Relaxed surfaces of TaNb2O6 (P-421m)

Miller indices refer to the conventional cell with roughly a = 4.9 Å, c = 9.0 Å. A slab's termination, or an adsorbate's site, needn't be the most stable one. Unless it was free, the lattice is the bulk crystal's, which may come from another functional.

A (101) slab (24 Nb, 72 O and 12 Ta atoms), relaxed in r2SCAN:
108
Lattice="4.8586 0 0 0 20.4877 0 0 0 28.3107" pbc="T T F"
O 4.352 2.389 7.813
O 1.274 9.271 7.8
O 4.352 12.633 7.813
O 1.274 19.515 7.8
Nb 0.326 0.676 8.33
Nb 0.326 10.92 8.33
O 1.752 2.09 8.679
O 1.752 12.334 8.679
O 4.084 5.079 9.106
O 4.084 15.323 9.106
O 3.542 10.21 9.157
O 3.542 20.453 9.156
Nb 0.236 3.238 9.345
Nb 0.236 13.482 9.345
Ta 2.16 8.723 9.399
Ta 2.16 18.967 9.399
O 1.257 7.03 9.468
O 1.257 17.274 9.467
O 3.719 7.857 10.414
O 3.719 18.101 10.414
Nb 2.148 1.167 10.47
O 3.582 2.778 10.544
Ta 4.717 6.139 10.458
Nb 2.148 11.411 10.47
O 3.582 13.022 10.544
Ta 4.717 16.383 10.458
O 1.048 4.546 10.806
O 1.048 14.79 10.806
O 1.255 9.391 10.918
O 1.255 19.635 10.918
O 3.542 0.32 11.838
O 3.542 10.564 11.838
Nb 2.341 3.523 11.892
O 3.313 5.493 11.913
Nb 2.34 13.767 11.892
O 3.313 15.736 11.913
O 0.821 6.953 12.227
Nb 4.59 8.878 12.172
O 0.821 17.197 12.227
Nb 4.59 19.122 12.172
O 1.304 1.869 12.331
O 1.304 12.113 12.331
Nb 4.728 1.017 13.306
O 3.789 3.028 13.312
O 3.212 8.017 13.287
Nb 4.728 11.26 13.306
O 3.789 13.272 13.312
O 3.212 18.261 13.287
Ta 2.189 6.276 13.403
Ta 2.189 16.52 13.403
O 1.355 4.522 13.599
O 1.355 14.766 13.599
O 0.871 9.487 13.679
O 0.871 19.73 13.679
O 3.3 0.631 14.632
O 3.3 10.875 14.632
O 3.784 5.595 14.712
O 3.784 15.839 14.712
Ta 4.618 3.842 14.907
Ta 4.618 14.085 14.907
O 0.783 2.1 15.024
O 1.359 7.09 14.999
Nb 2.299 9.101 15.005
O 0.783 12.344 15.024
O 1.359 17.334 14.999
Nb 2.299 19.345 15.005
O 3.733 8.248 15.98
O 3.734 18.492 15.98
Nb 2.161 1.24 16.139
O 3.25 3.165 16.084
Nb 2.161 11.484 16.139
O 3.25 13.409 16.084
O 0.883 4.625 16.398
Nb 4.77 6.595 16.419
O 0.883 14.869 16.398
Nb 4.77 16.839 16.419
O 1.113 9.798 16.472
O 1.113 20.042 16.473
O 3.684 0.726 17.393
O 3.684 10.97 17.393
O 3.477 5.571 17.505
O 3.477 15.815 17.505
O 1.153 7.34 17.767
Nb 4.577 8.95 17.841
O 1.153 17.584 17.767
Nb 4.577 19.194 17.841
O 1.29 2.261 17.896
Ta 2.287 3.979 17.852
O 1.29 12.504 17.896
Ta 2.287 14.223 17.852
O 3.686 3.087 18.843
O 3.686 13.331 18.843
Ta 4.589 1.394 18.912
Ta 4.589 11.638 18.912
Nb 2.666 6.879 18.965
Nb 2.666 17.123 18.965
O 1.654 5.039 19.205
O 1.112 10.152 19.154
O 1.654 15.283 19.205
O 1.112 20.396 19.154
O 4.181 8.027 19.632
O 4.181 18.271 19.632
Nb 2.756 9.441 19.98
Nb 2.756 19.685 19.98
O 3.703 0.846 20.51
O 1.922 7.728 20.498
O 3.704 11.09 20.51
O 1.922 17.972 20.498

A (001) slab (24 Nb, 72 O and 12 Ta atoms), relaxed in r2SCAN with the first 63 atoms held:
108
Lattice="4.8586 0 0 0 14.5759 0 0 0 33.2852" pbc="T T F"
O 0.991 1.438 12.105
O 3.867 3.42 12.105
O 0.991 6.297 12.105
O 3.867 8.279 12.105
O 0.991 11.155 12.105
O 3.867 13.138 12.105
Ta 2.429 0 12.233
Ta 2.429 4.859 12.233
Ta 2.429 9.717 12.233
O 3.397 0.968 13.63
O 1.462 3.891 13.63
O 3.397 5.826 13.63
O 1.462 8.75 13.63
O 3.397 10.685 13.63
O 1.462 13.608 13.63
Nb 0 2.429 13.779
Nb 0 7.288 13.779
Nb 0 12.147 13.779
O 1.071 1.358 15.065
O 3.787 3.501 15.065
O 1.071 6.217 15.065
O 3.787 8.359 15.065
O 1.071 11.075 15.065
O 3.787 13.218 15.065
Nb 2.429 0 15.413
Nb 2.429 4.859 15.413
Nb 2.429 9.717 15.413
Nb 0 2.429 16.468
Nb 0 7.288 16.468
Nb 0 12.147 16.468
O 3.501 1.071 16.817
O 1.358 3.787 16.817
O 3.501 5.93 16.817
O 1.358 8.646 16.817
O 3.501 10.789 16.817
O 1.358 13.505 16.817
Nb 2.429 0 18.102
Nb 2.429 4.859 18.102
Nb 2.429 9.717 18.102
O 0.968 1.462 18.251
O 3.891 3.397 18.251
O 0.968 6.32 18.251
O 3.891 8.255 18.251
O 0.968 11.179 18.251
O 3.891 13.114 18.251
Ta 0 2.429 19.649
Ta 0 7.288 19.649
Ta 0 12.147 19.649
O 3.42 0.991 19.776
O 1.438 3.867 19.776
O 3.42 5.85 19.776
O 1.438 8.726 19.776
O 3.42 10.708 19.776
O 1.438 13.585 19.776
O 0.991 1.438 21.124
O 3.867 3.42 21.124
O 0.991 6.297 21.124
O 3.867 8.279 21.124
O 0.991 11.155 21.124
O 3.867 13.138 21.124
Ta 2.429 0 21.251
Ta 2.429 4.859 21.251
Ta 2.429 9.717 21.251
O 3.589 10.742 7.418
O 1.27 13.551 7.418
Nb 0 12.147 8.003
Nb 2.968 9.998 9.053
O 1.267 11.042 9.104
O 3.592 13.251 9.104
Nb 1.891 14.295 9.053
O 0.883 1.331 9.255
O 3.76 3.444 9.294
O 1.098 6.273 9.294
O 3.975 8.387 9.255
Nb 2.429 4.859 9.612
Ta 4.693 2.334 10.556
Ta 0.166 7.383 10.556
Ta 0 12.147 10.561
O 3.311 0.936 10.69
O 1.294 3.745 10.735
O 3.565 5.973 10.735
O 1.548 8.781 10.69
O 3.463 10.733 10.843
O 1.396 13.56 10.843
O 3.493 1.009 22.527
O 1.365 8.708 22.527
O 3.353 10.71 22.594
O 1.506 13.583 22.594
O 1.512 3.895 22.695
O 3.347 5.822 22.695
Nb 0.063 2.384 22.856
Nb 4.795 7.333 22.856
Nb 0 12.147 22.851
O 0.877 11.007 24.064
O 3.981 13.286 24.064
O 1.385 1.382 24.157
O 3.875 3.547 24.197
O 0.983 6.171 24.197
O 3.473 8.335 24.157
Nb 3.064 0.361 24.424
Nb 1.794 9.357 24.424
Nb 2.429 4.859 24.523
Nb 0.149 2.382 25.369
Nb 4.71 7.336 25.369
O 1.463 3.794 25.757
O 3.396 5.924 25.757
O 3.766 1.029 26.062
O 1.093 8.689 26.062
